Relaxed structures from a DFT study of the asymmetric 56° grain boundary (-1 1 -10)/(1 0 1) in C11b WSi2

They can include metastable forms and reference structures, such as a clean host or a free molecule. Learned potentials proposed many of the starting structures, and made any amorphous part.

A form of the boundary (172 Si and 86 W atoms), relaxed in r2SCAN:
258
Lattice="9.077 0 -0.0079 4.5044 11.9793 0.0023 -1.5756 4.3738 33.0504" pbc="T T T"
Si 5.65 8.344 0.114
Si 10.183 8.347 0.114
W 3.4 1.071 0.371
W 7.94 1.069 0.367
Si 5.658 5.77 0.624
Si 10.199 5.776 0.623
Si 7.912 10.491 0.863
Si 12.446 10.487 0.856
W 1.128 3.217 1.124
W 5.666 3.209 1.091
Si 3.378 7.922 1.373
Si 7.923 7.916 1.372
Si 5.67 0.649 1.594
Si 1.13 0.654 1.598
W 7.942 5.344 1.846
W 3.377 5.35 1.848
Si 5.639 10.042 2.101
Si 10.179 10.058 2.118
Si 7.935 2.781 2.34
Si 3.392 2.791 2.352
W 5.645 7.488 2.578
W 10.197 7.487 2.579
Si 7.907 12.211 2.86
Si 12.432 12.194 2.859
Si 5.663 4.935 3.068
Si 10.208 4.937 3.074
W 3.372 9.634 3.336
W 7.904 9.638 3.322
Si 1.134 2.35 3.616
Si 5.645 2.38 3.557
Si 3.397 7.063 3.832
Si 7.912 7.074 3.808
W 5.623 11.75 4.053
W 10.173 11.797 4.081
Si 8.007 4.49 4.33
Si 3.395 4.512 4.361
Si 5.634 9.153 4.542
Si 10.17 9.236 4.566
W 3.376 1.984 4.799
W 7.948 1.968 4.77
Si 5.662 6.604 5.136
Si 10.207 6.678 5.074
Si 7.887 11.441 5.314
W 5.711 4.077 5.407
Si 12.419 11.43 5.395
Si 3.365 8.722 5.825
Si 7.854 8.749 5.82
W 1.115 3.998 5.871
Si 1.003 1.395 5.996
Si 5.699 1.585 5.973
W 7.967 6.172 6.182
W 3.365 6.21 6.252
Si 5.621 10.744 6.44
Si 10.185 10.893 6.588
Si 3.695 3.755 6.841
Si 7.762 3.684 6.878
W 10.062 8.433 6.978
W 5.714 8.261 7.081
Si 10.169 5.96 7.484
W 3.391 10.339 7.744
W 7.807 10.664 7.67
W 2.554 1.751 7.87
Si 9.437 12.708 8.052
Si 0.883 3.592 8.383
Si 6.964 6.315 8.426
Si 4.534 6.278 8.54
Si 11.996 12.619 8.628
Si 2.585 8.066 8.731
Si 7.959 8.457 8.732
Si 5.613 11.302 8.687
Si 7.222 3.067 9.221
Si 4.689 3.201 9.25
Si 4.745 8.872 9.479
Si 0.652 1.537 9.647
Si 10.878 10.482 9.672
Si 10.329 5.88 9.784
Si 7.995 11.99 9.804
W 6.144 5.211 10.501
W 9.737 8.298 10.577
W 6.878 9.888 10.633
W 4.04 11.328 10.622
W 10.271 12.831 10.562
W 2.845 2.288 10.711
W 9.14 3.776 10.732
W 3.425 6.87 10.712
Si 8.404 6.162 11.346
Si 5.778 7.616 11.452
Si 7.995 1.678 11.595
Si 2.365 4.645 11.561
Si 2.904 9.158 11.563
Si 9.143 10.633 11.554
Si 6.26 12.159 11.642
Si 5.111 3.182 11.653
Si 7.401 4.027 12.545
Si 4.581 5.515 12.525
Si 7.978 8.489 12.482
Si 1.173 2.525 12.612
Si 1.685 7.008 12.553
Si 5.158 9.993 12.552
Si 11.375 11.528 12.573
Si 8.546 12.992 12.599
W 6.839 6.359 13.539
W 10.242 9.367 13.544
W 6.281 1.867 13.572
W 3.452 3.363 13.597
W 0.598 4.878 13.576
W 4.019 7.866 13.561
W 7.414 10.847 13.572
W 4.558 12.351 13.599
Si 5.705 4.23 14.545
Si 2.866 5.721 14.532
Si 9.09 7.214 14.523
Si 6.274 8.703 14.531
Si 3.433 10.199 14.542
Si 8.545 2.729 14.555
Si 9.67 11.698 14.562
Si 6.824 13.194 14.565
Si 4.593 2.092 15.542
Si 1.734 3.603 15.523
Si 7.98 5.095 15.516
Si 5.146 6.591 15.513
Si 2.307 8.082 15.518
Si 8.546 9.574 15.527
Si 5.708 11.069 15.536
Si 11.939 12.571 15.538
W 6.851 2.945 16.516
W 4.007 4.448 16.521
W 1.167 5.949 16.523
W 7.407 7.437 16.517
W 4.57 8.933 16.53
W 10.81 10.422 16.524
W 7.97 11.923 16.525
W 5.126 13.426 16.531
Si 0.038 3.8 17.508
Si 6.269 5.301 17.511
Si 3.431 6.796 17.52
Si 9.67 8.288 17.529
Si 6.831 9.779 17.533
Si 3.997 11.275 17.53
Si 10.243 12.767 17.524
Si 7.384 14.278 17.505
Si 5.153 3.176 18.482
Si 2.307 4.672 18.485
Si 8.544 6.171 18.505
Si 5.703 7.668 18.516
Si 2.887 9.157 18.524
Si 9.111 10.649 18.514
Si 6.272 12.141 18.501
Si 3.432 13.641 18.492
W 7.419 4.02 19.448
W 8.525 13.007 19.45
W 4.563 5.523 19.475
W 1.735 7.003 19.502
W 7.958 8.504 19.485
W 5.138 10.011 19.508
W 11.38 11.492 19.471
W 5.696 14.503 19.475
Si 3.431 3.378 20.448
Si 10.804 13.845 20.435
Si 0.602 4.842 20.474
Si 6.819 6.378 20.495
Si 10.292 9.362 20.494
Si 7.396 10.855 20.522
Si 4.576 12.343 20.502
Si 3.999 7.881 20.565
Si 5.717 4.211 21.405
Si 6.866 13.188 21.394
Si 2.834 5.737 21.492
Si 9.074 7.213 21.484
Si 9.612 11.725 21.486
Si 3.982 14.692 21.451
Si 6.199 8.754 21.595
Si 3.573 10.208 21.701
W 8.552 9.5 22.334
W 2.837 12.594 22.315
W 9.132 14.083 22.336
W 7.937 5.043 22.425
W 5.099 6.482 22.413
W 1.706 3.539 22.485
W 2.24 8.072 22.47
W 5.833 11.159 22.545
Si 3.982 4.38 23.243
Si 10.725 10.49 23.255
Si 1.099 5.888 23.374
Si 11.325 14.833 23.4
Si 7.232 7.498 23.567
Si 7.288 13.169 23.797
Si 4.755 13.303 23.826
Si 4.018 7.913 24.315
Si 9.392 8.304 24.315
Si -0.019 3.751 24.419
Si 6.364 5.068 24.36
Si 7.443 10.093 24.506
Si 5.013 10.055 24.621
Si 11.094 12.779 24.664
Si 2.54 3.663 24.995
W 9.423 14.619 25.177
W 8.586 6.032 25.303
W 4.17 5.707 25.377
Si 1.808 10.41 25.562
W 6.263 8.109 25.965
W 1.915 7.937 26.069
Si 8.282 12.616 26.206
Si 4.215 12.686 26.169
Si 1.792 5.478 26.459
Si 6.356 5.626 26.607
W 8.612 10.161 26.795
W 4.01 10.198 26.865
Si 6.278 14.785 27.074
Si 10.974 14.976 27.05
Si 4.123 7.621 27.226
Si 8.612 7.648 27.222
W 10.862 12.373 27.176
W 6.266 12.293 27.639
Si -0.442 4.94 27.652
Si 4.09 4.929 27.732
Si 6.315 9.766 27.91
Si 1.77 9.692 27.973
W 8.601 14.387 28.248
W 4.029 14.402 28.277
Si 1.807 7.135 28.481
Si 6.343 7.217 28.505
Si 3.97 11.88 28.717
Si 8.582 11.858 28.686
W 1.804 4.574 28.966
W 6.354 4.62 28.994
Si 4.065 9.296 29.239
Si 8.58 9.307 29.215
Si 10.843 14.02 29.43
Si 6.332 13.99 29.49
W 4.073 6.732 29.725
W 8.605 6.736 29.711
Si 1.769 11.433 29.973
Si 6.315 11.436 29.979
Si -0.455 4.177 30.188
Si 4.07 4.159 30.187
W 1.78 8.884 30.468
W 6.332 8.882 30.469
Si 4.042 13.59 30.707
Si 8.585 13.579 30.695
Si 1.798 6.312 30.929
Si 6.338 6.329 30.945
W 4.035 11.026 31.201
W 8.6 11.02 31.199
Si 10.847 15.716 31.449
Si 6.307 15.722 31.453
Si 8.6 8.449 31.674
Si 4.054 8.454 31.675
W 10.849 13.153 31.923
W 6.311 13.161 31.955
Si -0.469 5.883 32.191
Si 4.065 5.879 32.184
Si 1.779 10.594 32.423
Si 6.319 10.6 32.423
W 4.037 15.301 32.68
W 8.577 15.299 32.675
Si 1.794 8.023 32.932
Si 6.327 8.026 32.932

A form of the boundary (176 Si and 88 W atoms), relaxed in r2SCAN:
264
Lattice="9.077 0 -0.0069 4.5044 11.9793 0.0019 -1.4657 4.9261 33.4434" pbc="T T T"
Si 5.655 8.338 0.113
Si 10.186 8.341 0.117
W 3.4 1.075 0.37
W 7.939 1.074 0.369
Si 5.657 5.774 0.625
Si 10.196 5.774 0.625
Si 7.912 10.487 0.864
Si 12.449 10.481 0.85
W 1.124 3.219 1.128
W 5.662 3.213 1.093
Si 3.386 7.916 1.373
Si 7.923 7.918 1.381
Si 5.665 0.648 1.578
Si 1.128 0.653 1.586
W 3.373 5.353 1.847
W 7.95 5.352 1.863
Si 5.641 10.043 2.096
Si 10.18 10.055 2.107
Si 3.39 2.792 2.336
Si 7.931 2.799 2.337
W 5.664 7.494 2.59
W 10.19 7.478 2.581
Si 7.905 12.201 2.848
Si 12.429 12.188 2.827
Si 5.669 4.95 3.057
Si 10.2 4.935 3.109
W 3.377 9.639 3.318
W 7.901 9.642 3.331
Si 5.651 2.339 3.531
Si 1.121 2.375 3.593
Si 3.407 7.085 3.828
Si 7.928 7.086 3.857
W 5.614 11.771 4.029
W 10.173 11.793 4.059
Si 3.408 4.492 4.323
Si 7.975 4.526 4.389
Si 10.182 9.196 4.508
Si 5.638 9.191 4.551
W 7.918 1.917 4.795
W 3.389 1.968 4.801
Si 10.222 6.618 5.088
Si 5.704 6.647 5.163
Si 12.413 11.362 5.32
Si 7.877 11.454 5.327
W 5.707 4.062 5.401
W 1.126 4.051 5.784
Si 1.05 1.44 5.872
Si 3.39 8.776 5.864
Si 7.867 8.797 5.888
Si 5.636 1.548 6.016
W 3.443 6.198 6.203
W 7.972 6.21 6.408
Si 10.112 10.822 6.433
Si 5.634 10.859 6.488
Si 7.773 3.514 6.808
Si 3.62 3.661 6.793
W 10.151 8.405 6.865
W 5.612 8.43 7.032
Si 12.708 13.074 7.452
Si 10.403 6.024 7.575
W 7.851 10.739 7.731
W 2.431 1.693 7.829
W 3.316 10.545 7.796
W 5.705 4.619 8.002
Si 10.128 12.306 8.24
Si 4.302 6.73 8.466
Si 1.452 3.736 8.661
Si 6.778 6.991 8.747
Si 4.597 2.538 8.841
Si 8.093 5.076 8.796
Si 5.641 11.397 8.822
Si 8.507 8.711 8.908
Si 11.31 8.493 9.003
Si 4.673 9.114 9.586
Si 0.594 1.711 9.677
Si 6.862 3.215 9.844
Si 8.047 12.231 9.789
Si 4.075 4.767 9.942
Si 10.285 6.242 9.957
Si 10.982 10.74 9.97
W 6.935 10.098 10.746
W 2.925 2.617 10.775
W 9.15 4.049 10.78
W 6.341 5.536 10.849
W 3.453 7.073 10.814
W 4.096 11.552 10.802
W 10.262 13.07 10.797
W 9.806 8.58 10.993
Si 5.815 7.901 11.629
Si 8.054 1.883 11.711
Si 6.337 12.4 11.731
Si 5.196 3.436 11.813
Si 2.331 4.921 11.787
Si 8.539 6.461 11.781
Si 2.972 9.424 11.815
Si 9.149 10.922 11.755
Si 7.989 8.784 12.737
Si 5.216 10.267 12.697
Si 8.587 13.281 12.736
Si 1.234 2.779 12.755
Si 7.463 4.294 12.763
Si 4.643 5.797 12.777
Si 1.794 7.263 12.819
Si 11.429 11.787 12.772
W 4.074 8.125 13.742
W 7.45 11.134 13.738
W 4.621 12.626 13.749
W 6.346 2.139 13.751
W 3.492 3.64 13.77
W 0.648 5.124 13.757
W 6.884 6.642 13.792
W 10.297 9.648 13.787
Si 8.602 2.984 14.74
Si 9.147 7.49 14.75
Si 6.32 8.982 14.731
Si 3.491 10.478 14.732
Si 9.718 11.98 14.741
Si 6.874 13.474 14.739
Si 5.762 4.491 14.755
Si 2.926 5.98 14.759
Si 4.648 2.369 15.72
Si 1.798 3.865 15.73
Si 8.034 5.365 15.73
Si 5.202 6.862 15.737
Si 2.367 8.356 15.721
Si 8.597 9.859 15.719
Si 5.76 11.352 15.711
Si 12 12.848 15.72
W 6.91 3.218 16.722
W 4.094 4.701 16.73
W 1.225 6.21 16.718
W 7.489 7.701 16.732
W 4.627 9.204 16.706
W 10.89 10.695 16.72
W 8.022 12.205 16.708
W 5.205 13.687 16.717
Si 0.116 4.058 17.718
Si 6.356 5.553 17.727
Si 3.519 7.047 17.719
Si 9.749 8.55 17.718
Si 6.914 10.044 17.701
Si 4.082 11.54 17.709
Si 10.318 13.041 17.708
Si 7.467 14.536 17.718
Si 5.241 3.432 18.699
Si 2.398 4.925 18.697
Si 8.624 6.428 18.706
Si 5.796 7.923 18.707
Si 2.969 9.416 18.689
Si 9.189 10.925 18.679
Si 6.354 12.415 18.683
Si 3.513 13.921 18.698
W 5.232 10.263 19.647
W 7.495 4.28 19.69
W 4.665 5.771 19.7
W 1.819 7.257 19.652
W 8.041 8.781 19.696
W 11.467 11.782 19.681
W 8.623 13.265 19.668
W 5.769 14.766 19.687
Si 10.321 9.642 20.62
Si 3.528 3.625 20.703
Si 0.687 5.118 20.666
Si 6.899 6.638 20.742
Si 4.127 8.122 20.702
Si 7.472 11.108 20.661
Si 4.653 12.612 20.676
Si 10.882 14.126 20.683
Si 9.144 7.481 21.623
Si 6.919 13.469 21.625
Si 5.779 4.506 21.707
Si 2.967 5.984 21.684
Si 3.577 10.445 21.657
Si 9.784 11.984 21.651
Si 4.062 15.022 21.727
Si 6.301 9.004 21.81
W 2.31 8.326 22.445
W 1.854 3.835 22.642
W 8.02 5.354 22.636
W 8.663 9.833 22.624
W 5.775 11.37 22.589
W 5.181 6.808 22.692
W 2.966 12.856 22.658
W 9.191 14.288 22.663
Si 1.134 6.166 23.469
Si 1.83 10.664 23.481
Si 8.041 12.138 23.496
Si 4.068 4.674 23.649
Si 5.254 13.69 23.594
Si 11.522 15.194 23.761
Si 7.442 7.791 23.852
Si 0.806 8.412 24.435
Si 3.609 8.194 24.53
Si 6.475 5.508 24.616
Si 4.023 11.829 24.642
Si 7.519 14.368 24.597
Si 5.338 9.914 24.692
Si 10.664 13.169 24.778
Si 7.814 10.175 24.972
Si 1.987 4.6 25.198
W 6.411 12.287 25.436
W 8.8 6.361 25.642
W 9.685 15.213 25.61
W 4.264 6.166 25.708
Si 1.712 10.881 25.863
Si -0.592 3.831 25.986
W 6.504 8.475 26.406
W 1.964 8.5 26.573
Si 8.496 13.244 26.646
Si 4.343 13.391 26.631
Si 6.481 6.047 26.95
Si 2.004 6.083 27.006
W 4.144 10.695 27.031
W 8.672 10.707 27.235
Si 6.48 15.357 27.422
Si 4.248 8.108 27.55
Si 8.726 8.129 27.574
Si 11.066 15.466 27.566
W 10.989 12.854 27.654
W 6.409 12.844 28.037
Si -0.297 5.543 28.118
Si 4.239 5.451 28.111
Si 6.411 10.258 28.276
Si 1.894 10.287 28.35
W 8.726 14.938 28.638
W 4.197 14.988 28.643
Si 1.934 7.709 28.931
Si 6.478 7.714 28.887
Si 4.141 12.379 29.049
Si 8.708 12.413 29.116
W 1.943 5.112 29.379
W 6.502 5.135 29.409
Si 4.188 9.82 29.582
Si 8.709 9.82 29.611
Si 10.995 14.53 29.845
Si 6.464 14.566 29.907
W 4.215 7.263 30.107
W 8.739 7.266 30.12
Si 1.915 11.97 30.33
Si 6.447 11.956 30.381
Si -0.313 4.717 30.611
Si 4.211 4.704 30.591
W 6.452 9.411 30.848
W 1.926 9.427 30.857
Si 4.184 14.106 31.101
Si 8.726 14.114 31.102
Si 1.935 6.85 31.332
Si 6.474 6.862 31.343
W 4.166 11.553 31.576
W 8.742 11.552 31.592
Si 6.451 16.258 31.86
Si 10.987 16.252 31.852
Si 4.193 8.987 32.057
Si 8.729 8.99 32.065
W 6.453 13.692 32.346
W 10.991 13.686 32.31
Si -0.333 6.424 32.588
Si 4.204 6.418 32.574
Si 1.92 11.131 32.813
Si 6.459 11.131 32.814
W 4.177 15.832 33.069
W 8.716 15.831 33.068
Si 1.93 8.564 33.322
Si 6.461 8.567 33.325

A form of the boundary (176 Si and 88 W atoms), relaxed in r2SCAN:
264
Lattice="9.077 0 0.0032 4.5044 11.9793 0.0058 -1.2796 4.7178 33.3978" pbc="T T T"
Si 5.652 8.344 0.117
Si 10.193 8.348 0.122
W 3.396 1.071 0.364
W 7.938 1.072 0.36
Si 5.653 5.773 0.628
Si 10.2 5.775 0.627
Si 7.916 10.484 0.856
Si 12.451 10.488 0.861
W 1.123 3.214 1.105
W 5.657 3.212 1.106
Si 3.384 7.923 1.382
Si 7.926 7.905 1.365
Si 1.125 0.65 1.59
Si 5.666 0.657 1.61
W 3.387 5.352 1.837
W 7.936 5.353 1.857
Si 5.64 10.046 2.104
Si 10.185 10.079 2.131
Si 3.402 2.789 2.333
Si 7.915 2.803 2.328
W 5.666 7.487 2.596
W 10.187 7.494 2.584
Si 7.911 12.206 2.837
Si 12.418 12.204 2.853
Si 5.685 4.931 3.074
Si 10.19 4.932 3.094
W 3.384 9.649 3.347
W 7.909 9.602 3.326
Si 5.636 2.328 3.645
Si 1.132 2.37 3.58
Si 3.401 7.081 3.816
Si 7.926 7.052 3.849
W 5.625 11.762 4.046
W 10.17 11.759 4.057
Si 3.414 4.498 4.298
Si 7.959 4.489 4.418
Si 5.637 9.178 4.557
Si 10.192 9.231 4.578
W 7.953 1.961 4.719
W 3.339 1.949 4.798
Si 10.208 6.671 5.067
Si 5.693 6.61 5.154
Si 7.835 11.297 5.206
Si 12.4 11.455 5.401
W 5.643 4.106 5.491
W 1.187 4.085 5.572
Si 7.887 8.736 5.874
Si 3.386 8.771 5.854
Si 0.966 1.481 5.95
W 3.383 6.23 6.179
W 8.014 6.116 6.384
Si 5.617 10.852 6.5
Si 10.302 10.835 6.643
Si 6.553 2.063 6.687
Si 9.037 12.808 6.72
Si 3.538 3.739 6.751
W 5.675 8.338 7.023
W 10.127 8.386 6.972
Si 10.344 5.902 7.468
W 7.853 10.691 7.656
W 2.489 1.69 7.842
W 8.642 2.911 7.806
W 3.434 10.418 7.85
Si 6.09 4.175 7.97
Si 4.35 6.613 8.442
Si 6.81 6.824 8.62
Si 12.077 12.711 8.73
Si 8.35 5.132 8.829
Si 5.738 11.395 8.801
Si 4.749 2.266 8.878
Si 1.897 3.816 8.885
Si 8.225 8.673 8.926
Si 2.505 8.379 8.968
Si 4.832 9.043 9.591
Si 0.747 1.652 9.72
Si 8.259 12.084 9.748
Si 4.064 4.633 9.821
Si 10.963 10.668 9.822
Si 7.106 3.054 9.874
Si 10.423 6.082 9.891
W 6.421 5.409 10.729
W 3.047 2.468 10.814
W 9.284 3.958 10.837
W 3.576 6.956 10.807
W 9.887 8.452 10.829
W 7.015 10.03 10.766
W 4.178 11.47 10.78
W 10.426 12.971 10.786
Si 5.925 7.797 11.589
Si 8.644 6.344 11.714
Si 3.042 9.323 11.735
Si 9.262 10.801 11.729
Si 6.445 12.295 11.721
Si 8.195 1.79 11.791
Si 5.3 3.337 11.764
Si 2.468 4.81 11.809
Si 7.573 4.198 12.742
Si 4.761 5.69 12.741
Si 1.883 7.175 12.748
Si 8.109 8.677 12.684
Si 5.315 10.153 12.696
Si 1.361 2.676 12.784
Si 11.539 11.666 12.753
Si 8.693 13.167 12.753
W 6.453 2.035 13.732
W 7.002 6.531 13.734
W 4.175 8.026 13.716
W 10.403 9.53 13.735
W 7.565 11.02 13.73
W 4.732 12.516 13.75
W 3.617 3.532 13.756
W 0.766 5.034 13.753
Si 8.714 2.887 14.732
Si 5.876 4.389 14.729
Si 3.037 5.886 14.729
Si 9.261 7.387 14.72
Si 6.429 8.873 14.704
Si 3.599 10.364 14.713
Si 9.828 11.865 14.723
Si 6.989 13.359 14.728
Si 4.762 2.262 15.709
Si 1.913 3.765 15.711
Si 8.147 5.266 15.706
Si 5.312 6.761 15.701
Si 2.477 8.25 15.693
Si 8.706 9.749 15.693
Si 5.873 11.239 15.701
Si 12.109 12.74 15.702
W 7.02 3.114 16.694
W 4.168 4.602 16.711
W 1.339 6.112 16.701
W 7.563 7.598 16.711
W 4.739 9.099 16.696
W 10.963 10.585 16.706
W 8.134 12.095 16.695
W 5.281 13.583 16.713
Si 0.193 3.957 17.705
Si 6.429 5.458 17.705
Si 3.596 6.949 17.714
Si 9.825 8.447 17.714
Si 6.99 9.936 17.706
Si 4.155 11.431 17.701
Si 10.389 12.932 17.696
Si 7.54 14.435 17.698
Si 5.313 3.338 18.678
Si 2.474 4.832 18.684
Si 8.703 6.333 18.694
Si 5.873 7.824 18.703
Si 3.041 9.31 18.687
Si 9.265 10.811 18.678
Si 6.426 12.308 18.678
Si 3.588 13.81 18.674
W 7.57 4.181 19.657
W 4.737 5.677 19.677
W 1.899 7.167 19.672
W 8.127 8.671 19.691
W 5.3 10.166 19.673
W 11.536 11.663 19.654
W 8.685 13.166 19.651
W 5.849 14.662 19.675
Si 10.941 14.021 20.622
Si 3.609 3.531 20.654
Si 0.763 5.031 20.654
Si 6.987 6.545 20.71
Si 4.193 8.02 20.723
Si 10.419 9.522 20.658
Si 7.54 11.007 20.666
Si 4.729 12.5 20.665
Si 9.834 11.887 21.598
Si 7.002 13.36 21.642
Si 4.107 14.907 21.615
Si 5.857 4.402 21.686
Si 3.04 5.896 21.678
Si 9.259 7.375 21.671
Si 3.658 10.354 21.692
Si 6.377 8.9 21.818
W 1.876 3.726 22.621
W 8.124 5.228 22.626
W 5.287 6.667 22.641
W 2.415 8.245 22.577
W 8.725 9.741 22.6
W 3.018 12.739 22.569
W 9.255 14.229 22.593
W 5.881 11.288 22.678
Si 1.879 10.615 23.516
Si 5.196 13.643 23.533
Si 1.339 6.029 23.585
Si 8.237 12.064 23.586
Si 4.043 4.613 23.659
Si 11.555 15.046 23.687
Si 7.47 7.654 23.816
Si 9.796 8.318 24.439
Si 4.077 8.024 24.481
Si 10.405 12.881 24.522
Si 7.553 14.431 24.529
Si 6.564 5.302 24.606
Si 3.952 11.565 24.578
Si 0.225 3.986 24.677
Si 5.492 9.873 24.787
Si 7.952 10.084 24.965
Si 6.212 12.522 25.437
W 8.868 6.279 25.557
W 3.66 13.786 25.6
W 9.812 15.007 25.564
W 4.449 6.006 25.75
Si 1.958 10.795 25.938
W 2.174 8.311 26.435
W 6.626 8.359 26.383
Si 3.265 3.889 26.687
Si 8.764 12.958 26.656
Si 5.748 14.634 26.72
Si 2 5.863 26.764
Si 6.684 5.845 26.907
W 4.287 10.581 27.023
W 8.919 10.468 27.227
Si 4.415 7.961 27.532
Si 11.336 15.216 27.456
Si 8.916 7.926 27.553
W 11.115 12.612 27.835
W 6.658 12.591 27.916
Si -0.098 5.242 28.006
Si 4.467 5.4 28.201
Si 2.094 10.026 28.34
Si 6.609 10.087 28.253
W 8.963 14.748 28.609
W 4.349 14.736 28.688
Si 2.109 7.467 28.829
Si 6.665 7.519 28.849
Si 4.343 12.208 28.989
Si 8.888 12.199 29.109
W 2.131 4.938 29.35
W 6.677 4.935 29.361
Si 4.376 9.646 29.558
Si 8.901 9.616 29.591
Si 11.169 14.327 29.827
Si 6.666 14.369 29.761
W 8.918 7.048 30.06
W 4.393 7.095 30.081
Si 2.111 11.765 30.313
Si 6.617 11.766 30.332
Si -0.116 4.493 30.554
Si 4.391 4.491 30.57
W 2.115 9.203 30.823
W 6.636 9.21 30.811
Si 4.387 13.894 31.078
Si 8.9 13.908 31.073
Si 2.117 6.618 31.276
Si 6.661 6.651 31.302
W 4.366 11.344 31.549
W 8.915 11.345 31.57
Si 6.635 16.04 31.797
Si 11.177 16.047 31.817
Si 4.376 8.792 32.042
Si 8.918 8.774 32.025
W 6.645 13.485 32.301
W 11.179 13.483 32.302
Si -0.149 6.21 32.546
Si 4.386 6.213 32.551
Si 2.102 10.923 32.78
Si 6.649 10.924 32.779
W 4.364 15.625 33.046
W 8.905 15.627 33.043
Si 2.109 8.349 33.285
Si 6.65 8.353 33.29
